Relaxed point defects in La6MoO12 (R-3)

Each is one defect in a periodic cell, named by the atoms that it adds and removes. Nearby atoms may have rearranged, and its site needn't be the most stable one. Unless it was free, the lattice is the bulk crystal's, which may come from another functional.

One O vacancy (La24Mo4O47, net moment 2 μB), relaxed in r2SCAN:
75
Lattice="5.1469 -8.9146 0 -10.2937 0 0 5.1469 -2.9715 -13.2513" pbc="T T T"
Mo 5.105 -2.971 -13.22
La -2.386 -5.486 -13.099
La 1.56 -4.051 -13.055
La 0.853 -8.276 -13.02
O -1.324 -7.6 -12.573
O 2.121 -6.258 -12.585
O -0.761 -3.906 -12.554
O 8.664 -11.509 -12.182
O 1.068 -10.694 -12.157
O 5.596 -4.542 -12.197
O 4.02 -10.133 -10.976
O 6.728 -9.244 -11.002
O 4.632 -7.344 -10.989
O -2.172 -5.585 -10.681
O 1.369 -4.232 -10.673
O 0.802 -7.967 -10.632
La -1.572 -7.761 -10.123
La 2.395 -6.365 -10.126
La -0.832 -3.664 -10.08
Mo 5.134 -8.908 -9.93
La 2.736 -2.529 -9.752
La 1.587 -10.038 -9.744
La -4.327 -5.251 -9.746
O -0.789 -9.839 -9.275
O 3.769 -4.662 -9.227
O -3.004 -3.31 -9.23
O 5.639 -10.457 -8.883
O 3.53 -8.553 -8.887
O 6.228 -7.71 -8.875
O -1.207 -7.194 -7.744
O 1.587 -6.328 -7.671
O -0.513 -4.267 -7.659
O 2.989 -2.607 -7.36
O 1.338 -10.226 -7.315
O -4.348 -5.023 -7.331
La -0.829 -9.491 -6.94
La 3.558 -4.813 -6.813
La -2.742 -3.424 -6.773
Mo 0.006 -5.924 -6.649
La -3.561 -7.071 -6.455
La 2.727 -8.482 -6.437
La 0.822 -2.293 -6.432
O 4.348 -6.869 -5.911
O -1.385 -1.685 -5.905
O -2.884 -9.256 -5.795
O 0.499 -7.715 -5.58
O -1.555 -5.647 -5.568
O 1.215 -4.662 -5.566
O -6.191 -4.066 -4.405
O -3.377 -3.483 -4.254
O 3.013 -8.546 -3.987
O -3.792 -7.179 -4.02
O 0.717 -1.982 -4.012
La 4.325 -6.642 -3.51
La -1.621 -1.861 -3.505
La -2.918 -9.266 -3.39
La 0.859 -8.005 -3.173
La 1.564 -4.01 -3.163
Mo -5.092 -3.173 -3.167
La -2.33 -5.513 -3.145
O -1.371 -7.686 -2.596
O 2.199 -6.189 -2.588
O -0.762 -3.894 -2.579
O -4.261 -1.578 -2.626
O -6.811 -2.502 -2.379
O -4.618 -4.699 -2.207
O -5.639 -7.37 -1.05
O -1.172 -1.197 -1.034
O -8.712 -0.353 -1.009
O 0.807 -7.928 -0.702
O -2.122 -5.614 -0.691
O 1.378 -4.215 -0.694
La -1.536 -7.798 -0.165
La 2.406 -6.323 -0.162
La -0.818 -3.643 -0.171
